Relaxed structures from a DFT study of interstitial O at the coherent twin boundary on (112) in Nb (Im-3m)

They can include metastable forms and reference structures, such as a clean host or a free molecule. Learned potentials proposed many of the starting structures, and made any amorphous part.

A guest at one site (Nb156O), relaxed in r2SCAN with the slip held:
157
Lattice="0 -9.3442 0 8.5832 4.6721 0 0 0 35.1298" pbc="T T T"
Nb 0.533 -7.041 0.636
Nb 0.55 -2.356 0.639
Nb 3.412 -2.374 0.641
Nb 6.259 -2.378 0.648
Nb 3.388 -7.045 0.652
Nb 6.251 2.31 0.66
Nb 2.406 -4.667 1.982
Nb 5.259 -4.673 2.003
Nb 8.127 -4.659 1.977
Nb 2.406 0.007 1.98
Nb 5.257 -0.002 2.001
Nb 8.119 0.018 1.97
Nb 1.389 -6.961 3.338
Nb 1.401 -2.256 3.303
Nb 4.274 -2.305 3.343
Nb 7.119 -2.306 3.338
Nb 7.082 2.41 3.315
Nb 4.216 -6.955 3.364
Nb 0.345 -4.552 4.576
Nb 3.225 -4.568 4.695
Nb 6.096 -4.601 4.734
Nb 0.413 0.13 4.683
Nb 3.271 0.101 4.688
Nb 6.095 0.1 4.677
Nb 5.115 -2.247 6.037
Nb 7.941 -2.222 6.015
Nb 2.271 -2.142 5.973
Nb 7.9 2.535 5.971
Nb 2.223 -6.848 6.119
Nb 5.062 2.462 6.075
Nb 1.007 -4.239 7.165
Nb 4.036 -4.577 7.412
Nb 6.983 -4.544 7.4
Nb 1.283 0.12 7.373
Nb 4.153 0.103 7.379
Nb 6.909 0.107 7.353
O 1.981 -5.688 8.151
Nb 0.363 -6.938 8.699
Nb 6.09 -2.282 8.731
Nb 3.276 -2.228 8.744
Nb 0.434 -2.188 8.778
Nb 6.214 2.428 8.784
Nb 3.425 -7.05 8.933
Nb 1.901 -4.624 10.076
Nb 4.8 -4.614 10.137
Nb 7.657 -4.592 10.143
Nb 1.93 0.077 10.138
Nb 7.641 0.077 10.133
Nb 4.825 0.025 10.168
Nb 2.793 -2.284 11.519
Nb 5.66 -2.277 11.53
Nb 8.518 -2.267 11.498
Nb 5.666 2.385 11.539
Nb 8.533 2.389 11.542
Nb 2.807 -6.952 11.583
Nb 0.893 -4.619 12.829
Nb 3.752 -4.615 12.831
Nb 0.891 0.055 12.844
Nb 6.609 -4.612 12.851
Nb 3.765 0.035 12.868
Nb 6.622 0.053 12.86
Nb 1.887 -6.968 14.191
Nb 1.877 -2.295 14.188
Nb 4.738 -2.291 14.192
Nb 7.601 -2.292 14.186
Nb 4.755 2.384 14.202
Nb 7.605 2.387 14.192
Nb 2.854 -4.637 15.535
Nb 5.719 -4.627 15.548
Nb 8.58 -4.633 15.539
Nb 2.861 0.031 15.542
Nb 8.58 0.034 15.534
Nb 5.725 0.033 15.554
Nb 0.965 -6.986 16.889
Nb 3.829 -6.984 16.894
Nb 0.963 -2.318 16.893
Nb 3.823 -2.316 16.893
Nb 6.689 -2.312 16.897
Nb 6.689 2.36 16.897
Nb 1.927 -4.669 18.233
Nb 4.787 -4.666 18.239
Nb 7.652 -4.665 18.239
Nb 1.929 0.004 18.234
Nb 4.791 0.005 18.243
Nb 7.652 0.004 18.24
Nb 0.033 -7.024 19.582
Nb 2.892 -7.022 19.576
Nb 0.031 -2.351 19.581
Nb 2.891 -2.352 19.579
Nb 5.754 -2.351 19.582
Nb 5.754 2.324 19.582
Nb 1.001 -4.704 20.932
Nb 3.861 -4.703 20.933
Nb 6.724 -4.703 20.934
Nb 1.002 -0.032 20.93
Nb 3.862 -0.031 20.932
Nb 6.724 -0.032 20.935
Nb 1.976 -7.051 22.282
Nb 1.975 -2.38 22.282
Nb 4.837 -2.38 22.283
Nb 7.699 -2.38 22.286
Nb 4.837 2.294 22.282
Nb 7.697 2.293 22.284
Nb 0.102 -4.725 23.626
Nb 2.962 -4.724 23.625
Nb 5.824 -4.724 23.627
Nb 0.103 -0.053 23.626
Nb 2.963 -0.053 23.623
Nb 5.823 -0.053 23.625
Nb 1.057 -7.071 24.944
Nb 3.916 -7.07 24.942
Nb 1.054 -2.398 24.943
Nb 3.915 -2.399 24.943
Nb 6.778 -2.399 24.944
Nb 6.777 2.274 24.944
Nb 1.919 -4.745 26.329
Nb 4.782 -4.745 26.33
Nb 7.645 -4.745 26.331
Nb 1.922 -0.074 26.328
Nb 4.782 -0.074 26.328
Nb 7.641 -0.072 26.33
Nb 0.535 -7.089 27.693
Nb 3.396 -7.091 27.69
Nb 0.534 -2.419 27.694
Nb 3.396 -2.419 27.692
Nb 6.257 -2.418 27.694
Nb 6.255 2.253 27.695
Nb 2.556 -4.766 29.064
Nb 5.417 -4.765 29.065
Nb 8.277 -4.764 29.066
Nb 2.556 -0.093 29.066
Nb 5.416 -0.092 29.069
Nb 8.276 -0.092 29.067
Nb 1.606 -7.105 30.389
Nb 1.607 -2.434 30.39
Nb 4.468 -2.433 30.392
Nb 7.328 -2.431 30.394
Nb 4.469 2.237 30.393
Nb 7.329 2.238 30.398
Nb 0.623 -4.765 31.732
Nb 3.485 -4.77 31.732
Nb 6.342 -4.767 31.734
Nb 0.62 -0.093 31.73
Nb 3.484 -0.094 31.736
Nb 6.344 -0.091 31.739
Nb 2.507 -7.092 33.079
Nb 2.512 -2.421 33.079
Nb 5.369 -2.419 33.085
Nb 8.227 -2.416 33.082
Nb 5.371 2.249 33.096
Nb 8.233 2.254 33.088
Nb 1.527 -4.735 34.43
Nb 4.383 -4.743 34.438
Nb 7.239 -4.732 34.43
Nb 1.523 -0.06 34.422
Nb 4.383 -0.066 34.444
Nb 7.244 -0.059 34.442

A guest at one site (Nb156O), relaxed in r2SCAN with the slip held:
157
Lattice="0 -9.3442 0 8.5832 4.6721 0 0 0 35.1298" pbc="T T T"
Nb 0.517 -6.974 0.643
Nb 3.38 -6.973 0.631
Nb 0.515 -2.295 0.634
Nb 3.379 -2.292 0.63
Nb 6.241 -2.293 0.632
Nb 6.238 2.377 0.627
Nb 2.414 -4.69 1.975
Nb 5.28 -4.688 1.961
Nb 8.127 -4.693 1.984
Nb 2.401 -0.025 1.979
Nb 5.255 -0.018 1.978
Nb 8.119 -0.016 1.989
Nb 1.418 -7.092 3.329
Nb 1.415 -2.415 3.327
Nb 4.282 -2.408 3.322
Nb 7.149 -2.411 3.334
Nb 4.284 2.252 3.32
Nb 7.149 2.261 3.328
Nb 0.411 -4.793 4.643
Nb 3.295 -4.804 4.624
Nb 6.177 -4.8 4.657
Nb 0.439 -0.14 4.703
Nb 3.279 -0.144 4.687
Nb 6.138 -0.126 4.689
Nb 2.276 -7.202 5.986
Nb 2.279 -2.531 6.024
Nb 5.167 -2.494 6.006
Nb 8.013 -2.484 6.037
Nb 5.165 2.142 6.013
Nb 8.02 2.143 6.045
Nb 4.296 -4.891 7.172
Nb 1.317 -4.893 7.348
Nb 7.078 -4.881 7.351
Nb 1.317 -0.217 7.377
Nb 4.172 -0.238 7.361
Nb 7.011 -0.201 7.385
Nb 3.22 -7.251 8.734
Nb 6.131 -2.575 8.739
Nb 6.131 2.116 8.746
Nb 0.342 -7.24 8.762
O 2.844 -5.204 8.756
Nb 0.405 -2.582 8.774
Nb 3.27 -2.626 8.751
Nb 4.684 -4.908 10.118
Nb 7.602 -4.889 10.117
Nb 1.878 -0.241 10.117
Nb 4.709 -0.242 10.108
Nb 7.492 -0.212 10.173
Nb 1.669 -4.899 10.382
Nb 5.571 -2.56 11.507
Nb 2.71 -2.535 11.543
Nb 8.431 -2.537 11.548
Nb 5.565 2.177 11.499
Nb 8.434 2.162 11.537
Nb 2.712 -7.232 11.57
Nb 6.569 -4.816 12.824
Nb 3.705 -0.164 12.846
Nb 6.527 -0.148 12.846
Nb 3.706 -4.826 12.852
Nb 0.848 -0.159 12.861
Nb 0.793 -4.817 12.954
Nb 1.853 -7.139 14.227
Nb 4.706 -2.455 14.187
Nb 7.56 -2.471 14.189
Nb 1.849 -2.438 14.221
Nb 4.709 2.236 14.183
Nb 7.559 2.255 14.189
Nb 5.705 -4.738 15.541
Nb 5.703 -0.065 15.518
Nb 8.566 -0.068 15.541
Nb 2.854 -4.74 15.563
Nb 2.852 -0.074 15.552
Nb 8.565 4.601 15.561
Nb 0.986 -7.037 16.896
Nb 3.845 -7.031 16.899
Nb 0.981 -2.354 16.905
Nb 3.844 -2.352 16.903
Nb 6.7 -2.355 16.883
Nb 6.698 2.32 16.886
Nb 1.961 -4.642 18.242
Nb 4.82 -4.636 18.242
Nb 7.678 -4.64 18.24
Nb 1.963 0.029 18.245
Nb 4.825 0.032 18.228
Nb 7.679 0.032 18.229
Nb 0.075 -6.932 19.573
Nb 2.938 -6.934 19.582
Nb 0.074 -2.261 19.578
Nb 2.939 -2.257 19.585
Nb 5.8 -2.255 19.571
Nb 5.798 2.411 19.572
Nb 1.053 -4.565 20.923
Nb 3.917 -4.563 20.93
Nb 6.776 -4.563 20.925
Nb 1.053 0.108 20.931
Nb 3.915 0.109 20.932
Nb 6.776 0.107 20.92
Nb 2.026 -6.881 22.279
Nb 2.028 -2.209 22.281
Nb 4.89 -2.207 22.279
Nb 7.748 -2.208 22.275
Nb 4.889 2.463 22.278
Nb 7.749 2.461 22.275
Nb 0.152 -9.206 23.617
Nb 0.153 -4.534 23.617
Nb 3.015 -4.534 23.618
Nb 5.875 -4.533 23.619
Nb 3.013 0.139 23.62
Nb 5.874 0.139 23.617
Nb 1.102 -6.862 24.941
Nb 3.964 -6.863 24.941
Nb 1.103 -2.192 24.941
Nb 3.964 -2.19 24.942
Nb 6.824 -2.189 24.94
Nb 6.825 2.48 24.939
Nb 1.951 -4.522 26.319
Nb 4.813 -4.522 26.321
Nb 7.672 -4.522 26.318
Nb 1.949 0.15 26.318
Nb 4.813 0.151 26.32
Nb 7.674 0.15 26.317
Nb 0.509 -6.853 27.68
Nb 3.37 -6.854 27.681
Nb 0.51 -2.183 27.679
Nb 3.37 -2.182 27.679
Nb 6.231 -2.182 27.679
Nb 6.232 2.49 27.68
Nb 2.518 -4.515 29.063
Nb 5.38 -4.514 29.062
Nb 8.241 -4.514 29.06
Nb 2.519 0.158 29.061
Nb 5.379 0.157 29.063
Nb 8.24 0.157 29.062
Nb 1.564 -6.852 30.384
Nb 4.426 -6.852 30.383
Nb 1.566 -2.18 30.381
Nb 4.427 -2.18 30.381
Nb 7.288 -2.179 30.382
Nb 7.289 2.491 30.381
Nb 0.579 -4.526 31.725
Nb 3.44 -4.525 31.724
Nb 6.301 -4.524 31.72
Nb 0.577 0.146 31.722
Nb 3.438 0.147 31.72
Nb 6.301 0.146 31.723
Nb 2.464 -6.883 33.077
Nb 2.464 -2.209 33.072
Nb 5.327 -2.207 33.071
Nb 8.19 -2.208 33.077
Nb 5.325 2.462 33.07
Nb 8.188 2.461 33.071
Nb 1.489 -4.582 34.427
Nb 4.351 -4.579 34.423
Nb 7.213 -4.579 34.417
Nb 1.485 0.089 34.423
Nb 4.35 0.09 34.42
Nb 7.215 0.092 34.431

A guest at one site (Nb156O), relaxed in r2SCAN with the slip held:
157
Lattice="0 -9.3442 0 8.5832 4.6721 0 0 0 35.1298" pbc="T T T"
Nb 0.464 -7.023 0.624
Nb 3.322 -7.025 0.63
Nb 3.335 -2.352 0.626
Nb 0.469 -2.342 0.633
Nb 6.19 -2.35 0.622
Nb 6.179 2.327 0.632
Nb 2.416 -4.665 1.964
Nb 5.271 -4.666 1.981
Nb 8.129 -4.657 1.969
Nb 2.405 0.002 1.97
Nb 5.268 -0.001 1.979
Nb 8.135 0.017 1.972
Nb 1.502 -6.98 3.329
Nb 4.33 -6.982 3.346
Nb 1.476 -2.294 3.316
Nb 4.361 -2.313 3.324
Nb 7.228 -2.312 3.325
Nb 7.175 2.377 3.308
Nb 0.558 -4.606 4.625
Nb 3.449 -4.604 4.669
Nb 6.3 -4.615 4.711
Nb 3.436 0.035 4.677
Nb 6.3 0.036 4.677
Nb 0.577 0.081 4.678
Nb 5.386 -2.277 6.01
Nb 8.264 -2.273 6.025
Nb 2.491 -2.243 5.992
Nb 5.39 2.37 6.045
Nb 8.172 2.419 6.002
Nb 2.572 -6.923 6.099
Nb 1.451 -4.431 7.232
Nb 4.455 -4.622 7.385
Nb 7.343 -4.609 7.386
Nb 1.594 0.02 7.361
Nb 4.474 -0.036 7.353
Nb 7.28 0.002 7.356
O 2.848 -5.815 8.051
Nb 0.901 -6.991 8.712
Nb 6.522 -2.361 8.732
Nb 3.63 -2.33 8.739
Nb 0.778 -2.326 8.769
Nb 6.609 2.313 8.796
Nb 3.915 2.095 8.972
Nb 2.293 -4.73 10.073
Nb 7.963 -4.661 10.126
Nb 2.198 -0.042 10.124
Nb 8.002 -0.039 10.122
Nb 5.18 -4.698 10.156
Nb 5.135 -0.13 10.184
Nb 0.178 -7.018 11.472
Nb 0.173 -2.367 11.528
Nb 3.007 -2.38 11.501
Nb 5.888 -2.354 11.524
Nb 5.921 2.281 11.544
Nb 3.057 -7.063 11.56
Nb 1.1 -4.698 12.823
Nb 3.943 -4.692 12.839
Nb 1.061 -0.008 12.828
Nb 6.789 -4.666 12.856
Nb 3.934 -0.041 12.861
Nb 6.82 -0.019 12.86
Nb 2.022 -7.022 14.189
Nb 2.002 -2.348 14.182
Nb 4.863 -2.333 14.192
Nb 7.737 -2.33 14.186
Nb 4.882 2.33 14.21
Nb 7.733 2.335 14.193
Nb 0.064 -4.667 15.54
Nb 2.918 -4.666 15.538
Nb 0.053 0.015 15.532
Nb 2.918 0 15.537
Nb 5.776 -4.65 15.555
Nb 5.786 0.006 15.558
Nb 0.975 -6.995 16.89
Nb 3.84 -6.992 16.895
Nb 0.975 -2.322 16.889
Nb 3.834 -2.317 16.894
Nb 6.698 -2.314 16.904
Nb 6.701 2.357 16.899
Nb 1.892 -4.651 18.237
Nb 4.753 -4.646 18.242
Nb 7.616 -4.646 18.241
Nb 1.892 0.021 18.231
Nb 4.755 0.024 18.246
Nb 7.617 0.022 18.246
Nb 2.812 -6.985 19.577
Nb 2.81 -2.314 19.58
Nb 5.674 -2.312 19.586
Nb 8.536 -2.315 19.585
Nb 5.674 2.362 19.583
Nb 8.534 2.358 19.581
Nb 0.885 -4.654 20.932
Nb 3.746 -4.653 20.933
Nb 6.609 -4.653 20.937
Nb 0.886 0.018 20.93
Nb 3.745 0.019 20.932
Nb 6.608 0.019 20.938
Nb 1.826 -6.994 22.282
Nb 1.825 -2.323 22.282
Nb 4.687 -2.322 22.284
Nb 7.549 -2.323 22.287
Nb 7.548 2.349 22.286
Nb 4.687 2.351 22.282
Nb 2.79 -4.664 23.622
Nb 5.651 -4.664 23.624
Nb 8.513 -4.665 23.624
Nb 2.789 0.007 23.62
Nb 5.65 0.008 23.623
Nb 8.512 0.008 23.624
Nb 0.869 -7.008 24.944
Nb 3.728 -7.007 24.942
Nb 0.866 -2.335 24.944
Nb 3.728 -2.335 24.943
Nb 6.591 -2.335 24.945
Nb 6.589 2.337 24.945
Nb 1.704 -4.681 26.319
Nb 4.565 -4.68 26.32
Nb 7.428 -4.68 26.321
Nb 1.705 -0.009 26.319
Nb 4.565 -0.009 26.319
Nb 7.426 -0.008 26.322
Nb 0.275 -7.023 27.678
Nb 3.135 -7.025 27.675
Nb 0.273 -2.352 27.678
Nb 3.136 -2.352 27.677
Nb 5.997 -2.351 27.678
Nb 5.995 2.32 27.679
Nb 2.299 -4.699 29.052
Nb 5.16 -4.698 29.054
Nb 8.021 -4.697 29.054
Nb 2.299 -0.025 29.053
Nb 5.16 -0.026 29.055
Nb 8.02 -0.025 29.055
Nb 1.359 -7.041 30.374
Nb 4.222 -7.041 30.375
Nb 1.359 -2.368 30.374
Nb 4.22 -2.367 30.373
Nb 7.081 -2.367 30.375
Nb 7.082 2.304 30.378
Nb 0.396 -4.706 31.714
Nb 3.256 -4.708 31.711
Nb 6.118 -4.708 31.714
Nb 0.396 -0.034 31.713
Nb 3.257 -0.033 31.715
Nb 6.118 -0.031 31.718
Nb 2.316 -7.042 33.061
Nb 2.319 -2.37 33.063
Nb 5.177 -2.368 33.059
Nb 8.037 -2.367 33.061
Nb 5.179 2.303 33.069
Nb 8.042 2.302 33.068
Nb 1.386 -4.698 34.411
Nb 4.242 -4.702 34.413
Nb 7.104 -4.696 34.415
Nb 1.384 -0.025 34.411
Nb 4.243 -0.029 34.42
Nb 7.108 -0.023 34.422

A guest at one site (Nb156O), relaxed in r2SCAN with the slip held:
157
Lattice="0 -9.3442 0 8.5832 4.6721 0 0 0 35.1298" pbc="T T T"
Nb 0.489 -7.003 0.637
Nb 0.503 -2.296 0.606
Nb 3.369 -2.348 0.634
Nb 6.212 -2.339 0.632
Nb 6.184 2.375 0.612
Nb 3.321 -7 0.663
Nb 8.036 0.08 1.879
Nb 2.337 -4.615 1.974
Nb 5.221 -4.631 2.014
Nb 8.117 -4.574 1.975
Nb 2.38 0.041 1.982
Nb 5.208 0.054 1.969
Nb 4.249 -2.299 3.345
Nb 7.071 -2.26 3.318
Nb 1.395 -2.188 3.283
Nb 7.03 2.516 3.271
Nb 1.344 -6.89 3.428
Nb 4.19 -6.928 3.357
Nb 0.109 -4.265 4.483
Nb 3.186 -4.624 4.719
Nb 6.118 -4.567 4.722
Nb 3.304 0.023 4.706
Nb 0.414 0.086 4.706
Nb 6.038 0.086 4.68
O 1.074 -5.734 5.406
Nb 5.129 -2.337 6.046
Nb 8.015 -2.26 6.043
Nb 2.284 -2.282 6.056
Nb 5.17 2.397 6.062
Nb 7.963 2.48 6.073
Nb 2.448 -7.143 6.191
Nb 1.307 -4.646 7.332
Nb 4.182 -4.656 7.403
Nb 7.066 -4.639 7.405
Nb 1.366 -0.001 7.427
Nb 4.252 -0.026 7.42
Nb 7.049 0.057 7.395
Nb 6.248 -2.341 8.746
Nb 0.518 -6.982 8.787
Nb 3.391 -7.007 8.838
Nb 3.369 -2.356 8.793
Nb 0.521 -2.294 8.794
Nb 6.245 2.361 8.788
Nb 4.826 -4.652 10.15
Nb 1.941 -4.646 10.143
Nb 7.692 0.024 10.136
Nb 7.705 -4.646 10.155
Nb 1.998 0.012 10.168
Nb 4.855 0 10.16
Nb 2.819 -6.972 11.54
Nb 2.819 -2.32 11.543
Nb 5.679 -2.317 11.529
Nb 8.541 -2.314 11.529
Nb 5.682 2.365 11.53
Nb 8.539 2.359 11.542
Nb 0.896 -4.645 12.85
Nb 3.769 -4.641 12.853
Nb 6.633 -4.642 12.852
Nb 0.915 0.026 12.86
Nb 3.776 0.023 12.863
Nb 6.625 0.023 12.854
Nb 1.895 -6.981 14.195
Nb 1.89 -2.313 14.202
Nb 4.752 -2.314 14.199
Nb 7.613 -2.314 14.193
Nb 4.754 2.365 14.197
Nb 7.61 2.362 14.196
Nb 2.856 -4.649 15.549
Nb 5.719 -4.648 15.546
Nb 8.582 -4.648 15.546
Nb 5.718 0.02 15.549
Nb 8.577 0.021 15.544
Nb 2.859 0.023 15.552
Nb 0.962 -6.988 16.898
Nb 3.823 -6.988 16.898
Nb 0.961 -2.319 16.899
Nb 3.823 -2.319 16.902
Nb 6.685 -2.319 16.9
Nb 6.684 2.354 16.898
Nb 1.922 -4.661 18.241
Nb 4.783 -4.662 18.241
Nb 7.645 -4.662 18.239
Nb 1.922 0.011 18.242
Nb 4.783 0.011 18.242
Nb 7.643 0.01 18.239
Nb 0.02 -7.008 19.583
Nb 2.881 -7.007 19.584
Nb 0.02 -2.336 19.582
Nb 2.882 -2.337 19.585
Nb 5.744 -2.337 19.584
Nb 5.742 2.336 19.583
Nb 0.99 -4.682 20.935
Nb 3.851 -4.683 20.937
Nb 6.712 -4.683 20.935
Nb 0.989 -0.011 20.934
Nb 3.851 -0.011 20.936
Nb 6.712 -0.01 20.935
Nb 1.963 -7.027 22.285
Nb 1.964 -2.355 22.283
Nb 4.826 -2.356 22.285
Nb 7.686 -2.356 22.284
Nb 4.824 2.317 22.285
Nb 7.685 2.316 22.283
Nb 0.088 -4.699 23.624
Nb 2.949 -4.699 23.626
Nb 5.811 -4.7 23.626
Nb 0.088 -0.029 23.624
Nb 2.95 -0.028 23.625
Nb 5.811 -0.027 23.625
Nb 1.043 -7.046 24.94
Nb 3.904 -7.046 24.942
Nb 1.042 -2.373 24.942
Nb 3.903 -2.373 24.943
Nb 6.765 -2.374 24.942
Nb 6.765 2.298 24.942
Nb 1.909 -4.723 26.326
Nb 4.772 -4.723 26.328
Nb 7.632 -4.723 26.327
Nb 1.911 -0.051 26.327
Nb 4.772 -0.05 26.328
Nb 7.631 -0.05 26.327
Nb 0.525 -7.07 27.685
Nb 3.386 -7.071 27.69
Nb 0.525 -2.4 27.688
Nb 3.385 -2.398 27.689
Nb 6.246 -2.396 27.69
Nb 6.247 2.274 27.693
Nb 2.544 -4.751 29.06
Nb 5.403 -4.747 29.061
Nb 8.264 -4.745 29.056
Nb 2.543 -0.074 29.062
Nb 5.403 -0.071 29.066
Nb 8.265 -0.074 29.061
Nb 1.589 -7.087 30.381
Nb 1.593 -2.417 30.381
Nb 4.451 -2.413 30.386
Nb 7.309 -2.41 30.384
Nb 4.453 2.256 30.394
Nb 7.315 2.259 30.388
Nb 3.46 -4.751 31.726
Nb 0.603 -4.746 31.723
Nb 6.318 -4.739 31.719
Nb 0.599 -0.069 31.714
Nb 3.46 -0.071 31.731
Nb 6.321 -0.067 31.731
Nb 2.473 -7.07 33.084
Nb 2.491 -2.398 33.068
Nb 5.339 -2.397 33.073
Nb 8.196 -2.393 33.068
Nb 5.338 2.287 33.087
Nb 8.214 2.291 33.069
Nb 1.489 -4.708 34.421
Nb 4.341 -4.707 34.437
Nb 7.21 -4.69 34.414
Nb 1.487 -0.03 34.415
Nb 4.336 -0.035 34.436
Nb 7.199 -0.015 34.415

A guest at one site (Nb156O), relaxed in r2SCAN with the slip held:
157
Lattice="0 -9.3442 0 8.5832 4.6721 0 0 0 35.1298" pbc="T T T"
Nb 0.487 -7.003 0.648
Nb 3.348 -7.003 0.649
Nb 0.488 -2.331 0.648
Nb 3.349 -2.331 0.648
Nb 6.21 -2.331 0.649
Nb 6.21 2.341 0.649
Nb 2.406 -4.659 1.991
Nb 5.267 -4.66 1.992
Nb 8.127 -4.66 1.992
Nb 2.405 0.012 1.991
Nb 5.266 0.012 1.992
Nb 8.127 0.013 1.992
Nb 1.456 -6.99 3.343
Nb 4.317 -6.991 3.343
Nb 1.457 -2.319 3.342
Nb 4.318 -2.319 3.343
Nb 7.178 -2.319 3.344
Nb 7.178 2.354 3.344
Nb 0.509 -4.651 4.694
Nb 3.37 -4.651 4.695
Nb 6.231 -4.651 4.696
Nb 0.509 0.021 4.695
Nb 3.37 0.02 4.694
Nb 6.231 0.02 4.695
Nb 2.402 -6.984 6.035
Nb 2.402 -2.313 6.037
Nb 5.264 -2.314 6.038
Nb 8.125 -2.313 6.036
Nb 5.264 2.359 6.036
Nb 8.123 2.359 6.036
Nb 1.467 -4.647 7.361
Nb 4.328 -4.646 7.362
Nb 7.189 -4.646 7.363
Nb 1.467 0.025 7.36
Nb 4.328 0.022 7.36
Nb 7.189 0.023 7.361
Nb 0.641 -6.983 8.732
Nb 3.501 -6.981 8.733
Nb 0.635 -2.311 8.731
Nb 3.496 -2.311 8.736
Nb 6.361 -2.311 8.739
Nb 6.36 2.362 8.733
Nb 2.103 -4.647 10.093
Nb 4.964 -4.642 10.098
Nb 7.827 -4.647 10.098
Nb 2.104 0.027 10.091
Nb 4.966 0.028 10.093
Nb 7.83 0.021 10.094
Nb 0.085 -6.982 11.483
Nb 2.945 -6.977 11.48
Nb 0.082 -2.311 11.477
Nb 2.942 -2.302 11.485
Nb 5.806 -2.304 11.482
Nb 5.807 2.367 11.472
Nb 1.016 -4.64 12.794
Nb 3.883 -4.628 12.801
Nb 6.749 -4.642 12.801
Nb 1.026 0.036 12.794
Nb 3.884 0.047 12.793
Nb 6.742 0.037 12.802
Nb 1.989 -2.277 14.135
Nb 4.871 -2.273 14.126
Nb 4.833 2.383 14.138
Nb 7.699 2.373 14.133
Nb 1.965 -6.963 14.15
Nb 7.718 -2.292 14.16
Nb 2.933 -4.596 15.448
Nb 0.061 -9.307 15.494
Nb 0.043 -4.603 15.489
Nb 5.781 -4.626 15.49
Nb 2.904 0.1 15.49
Nb 5.764 0.069 15.52
Nb 0.998 -2.234 16.828
Nb 3.884 -2.227 16.831
Nb 6.682 2.395 16.84
Nb 0.922 -6.914 16.941
Nb 3.803 -6.932 16.858
Nb 6.68 -2.309 16.856
Nb 2.068 -4.417 18.078
Nb 4.794 -4.658 18.211
Nb 7.58 -4.734 18.208
Nb 1.897 0.042 18.228
Nb 7.589 0.035 18.216
Nb 4.721 0.079 18.233
O 0.65 -5.745 18.872
Nb 2.758 -6.985 19.565
Nb 5.613 -2.365 19.59
Nb 2.869 -2.293 19.581
Nb 5.673 2.286 19.56
Nb 8.553 2.334 19.571
Nb 8.288 -2.632 19.745
Nb 0.893 -4.728 20.852
Nb 3.747 -4.719 20.928
Nb 3.789 -0.015 20.943
Nb 6.59 -4.803 20.981
Nb 0.926 -0.102 20.986
Nb 6.618 -0.044 20.958
Nb 1.86 -7.067 22.295
Nb 1.897 -2.378 22.303
Nb 4.739 -2.404 22.305
Nb 7.625 2.241 22.304
Nb 4.736 2.281 22.273
Nb 7.565 -2.417 22.366
Nb 0.015 -4.722 23.637
Nb 2.85 -4.729 23.62
Nb 2.884 -0.044 23.643
Nb 5.735 -0.048 23.638
Nb 5.706 -4.759 23.652
Nb 0.013 -0.08 23.654
Nb 3.828 -7.061 24.947
Nb 0.976 -7.059 24.959
Nb 0.979 -2.383 24.967
Nb 3.835 -2.388 24.953
Nb 6.695 -2.402 24.96
Nb 6.698 2.273 24.967
Nb 1.833 -4.717 26.328
Nb 4.699 -4.725 26.329
Nb 7.568 -4.726 26.337
Nb 1.84 -0.043 26.342
Nb 4.694 -0.043 26.337
Nb 7.557 -0.042 26.338
Nb 0.398 -7.046 27.698
Nb 3.256 -7.045 27.697
Nb 0.391 -2.379 27.7
Nb 3.256 -2.38 27.687
Nb 6.121 -2.377 27.69
Nb 6.112 2.296 27.702
Nb 2.402 -4.706 29.075
Nb 5.264 -4.7 29.074
Nb 8.125 -4.702 29.078
Nb 2.406 -0.033 29.075
Nb 5.265 -0.033 29.075
Nb 8.122 -0.033 29.078
Nb 1.458 -7.033 30.396
Nb 1.458 -2.362 30.394
Nb 4.319 -2.361 30.39
Nb 7.18 -2.36 30.394
Nb 4.319 2.313 30.397
Nb 7.179 2.312 30.399
Nb 0.483 -4.689 31.735
Nb 3.344 -4.69 31.734
Nb 6.204 -4.689 31.734
Nb 0.483 -0.018 31.734
Nb 3.345 -0.019 31.732
Nb 6.204 -0.018 31.735
Nb 2.384 -7.019 33.084
Nb 2.385 -2.347 33.082
Nb 5.245 -2.347 33.084
Nb 8.105 -2.347 33.085
Nb 5.245 2.325 33.086
Nb 8.107 2.325 33.085
Nb 1.43 -4.675 34.436
Nb 4.291 -4.675 34.436
Nb 7.151 -4.675 34.436
Nb 1.43 -0.003 34.435
Nb 4.291 -0.003 34.436
Nb 7.152 -0.003 34.437
